Relaxed structures from a DFT study of an O vacancy holding one H in amorphous In-Ga-Zn oxide (In:Ga:Zn = 2:1:3)

They can include metastable forms and reference structures, such as a clean host or a free molecule. Learned potentials proposed many of the starting structures, and made any amorphous part.

A periodic cell (Ga12HIn24O89Zn36, charge +1), relaxed in HSE06:
162
Lattice="12.759 0 0 0 12.759 0 0 0 12.759" pbc="T T T"
O 3.088 2.179 0.145
Zn 4.59 3.452 0.232
O 7.242 4.574 0.198
Zn 9.285 0.334 0.356
Zn 1.227 11.601 0.455
O 5.535 0.543 0.555
Zn 11.608 2.697 0.617
Ga 12.096 9.134 0.595
O 3.637 5.073 0.724
Ga 8.243 3.238 0.906
Zn 10.615 5.441 0.893
O 10.934 10.553 0.918
O 0.952 9.788 1.017
Zn 6.475 11.545 1.018
In 1.583 5.031 1.116
O 9.964 3.559 1.218
O 6.124 7.18 1.171
O 12.372 4.546 1.349
O 5.271 10.021 1.307
Zn 2.316 8.55 1.358
O 11.45 7.695 1.474
O 1.03 0.217 1.745
Zn 6.314 5.332 1.729
Zn 9.509 8.077 1.738
Zn 2.14 1.732 1.777
O 9.157 6.212 1.893
O 5.304 3.393 2.073
O 1.69 6.833 2.173
O 9.368 12.659 2.18
In 5.804 1.335 2.48
O 7.84 2.321 2.487
Zn 5.742 8.5 2.501
Ga 10.134 11.069 2.528
O 11.683 1.977 2.626
O 1.817 3.557 2.724
Zn 4.269 10.815 2.709
Zn 9.774 1.636 2.939
Zn 12.567 7.31 2.948
O 9.176 9.557 2.916
O 3.522 8.638 3.01
O 5.872 11.973 2.982
O 3.642 1.358 3.084
Zn 12.691 0.435 3.321
In 12.408 3.869 3.308
In 3.796 3.585 3.46
Ga 2.956 6.928 3.488
O 7.056 5.071 3.58
Ga 8.824 5.693 3.561
O 2.852 11.219 3.833
O 0.246 8.927 3.95
O 4.13 5.626 3.959
O 11.266 11.635 3.982
O 12.506 5.808 4.079
O 6.47 8.26 4.267
Ga 2.911 0.23 4.351
O 6.248 1.445 4.55
Zn 6.001 6.372 4.531
In 7.703 3.023 4.554
O 9.454 4.294 4.654
O 9.159 7.022 4.738
In 2.115 9.482 4.762
O 1.255 0.825 4.885
O 9.414 1.55 4.916
In 8.512 8.988 4.861
Ga 11.913 10.052 4.866
In 6.21 12.094 5.026
O 12.412 3.222 5.233
O 2.266 7.272 5.165
O 8.134 11.223 5.189
O 3.548 3.096 5.48
Zn 10.545 2.996 5.706
In 9.884 12.4 5.66
O 4.101 0.079 5.777
O 10.456 9.49 5.753
In 1.543 3.077 5.875
In 0.421 6.417 5.919
O 0.511 10.709 5.927
Zn 3.524 5.914 6.09
Zn 9.739 5.872 6.13
O 6.597 3.474 6.244
In 5.202 1.949 6.329
O 5.588 10.362 6.299
O 5.351 6.443 6.402
Zn 5.851 8.393 6.55
Zn 0.622 12.572 6.513
O 2.78 9.54 6.734
O 11.53 0.411 6.827
O 1.92 5.083 6.852
O 11.461 5.72 6.887
O 7.845 8.7 6.96
O 6.474 0.053 7.14
Zn 6.654 5.075 7.224
In 3.839 11.226 7.153
In 7.514 10.831 7.287
O 0.042 7.897 7.39
O 9.499 11.402 7.523
O 0.925 2.205 7.611
O 10.495 3.044 7.626
O 8.466 5.65 7.62
Zn 10.557 9.552 7.687
In 0.961 9.696 7.8
Ga 11.876 1.939 7.895
O 2.034 12.222 8.022
O 4.502 1.853 8.312
Ga 11.679 6.7 8.425
Zn 8.347 7.445 8.437
O 5.468 8.205 8.612
O 11.961 10.585 8.644
In 2.471 1.471 8.709
Zn 9.659 4.418 8.688
Zn 5.653 0.278 8.843
Zn 1.93 5.191 8.874
O 10.302 7.971 8.925
O 5.733 4.97 8.972
In 10.627 12.281 8.993
O 4.288 11.062 9.21
O 7.205 10.44 9.274
H 10.708 5.53 9.379
Ga 4.974 6.639 9.361
O 11.88 1.077 9.483
Zn 4.578 3.452 9.535
O 0.321 6.173 9.596
Ga 5.541 9.75 9.627
O 8.97 0.677 9.748
O 2.611 3.501 9.679
O 3.177 6.492 9.767
O 1.571 9.538 9.81
O 8.729 3.643 10.227
In 2.291 11.46 10.281
O 8.059 6.805 10.431
O 6.11 0.088 10.607
O 2.653 0.774 10.615
Zn 12.032 10.399 10.605
O 10.02 10.977 10.647
In 7.933 11.833 10.579
In 1.217 7.754 10.826
Ga 9.311 2.049 10.901
In 7.083 4.795 10.857
In 10.086 7.361 11.009
O 5.502 3.256 11.244
Zn 12.566 4.914 11.233
O 5.541 6.395 11.175
Zn 12.406 0.93 11.311
Zn 2.016 2.637 11.365
O 5.753 9.331 11.382
O 0.385 11.863 11.385
O 12.036 8.636 11.511
Zn 6.301 1.556 11.766
O 0.16 2.947 11.761
O 10.933 5.72 11.798
In 3.603 6.336 11.914
O 1.415 5.92 11.972
O 10.638 1.361 12.096
In 6.94 7.767 12.099
Zn 3.829 0.41 12.312
O 2.926 8.261 12.266
O 3.099 11.371 12.279
O 8.112 1.847 12.385
Zn 4.204 9.785 12.424
Zn 9.51 10.262 12.38
O 8.95 8.41 12.522
O 8.051 11.559 12.658
